Relaxed point defects in NdRuSi3 (I4mm)

Each is one defect in a periodic cell, named by the atoms that it adds and removes. Nearby atoms may have rearranged, and its site needn't be the most stable one. Unless it was free, the lattice is the bulk crystal's, which may come from another functional.

One interstitial H atom (HNd2Ru2Si6), relaxed in r2SCAN with the lattice free:
11
Lattice="-0.0022 -0.0333 9.9969 2.1285 -2.061 -14.9887 4.2513 4.2228 -0.0152" pbc="T T T"
Si 4.24 0.084 -14.216
Ru 2.122 -1.975 -11.641
Nd 4.206 0.144 -10.024
Si 2.124 -2.006 -9.296
Ru 4.243 0.156 -6.646
H 4.25 1.337 -5.466
Nd 2.162 -1.978 -5.032
Si 2.075 0.088 -2.704
Si 4.253 2.114 -2.691
Si 4.258 2.224 2.237
Si 2.108 -0.058 2.334
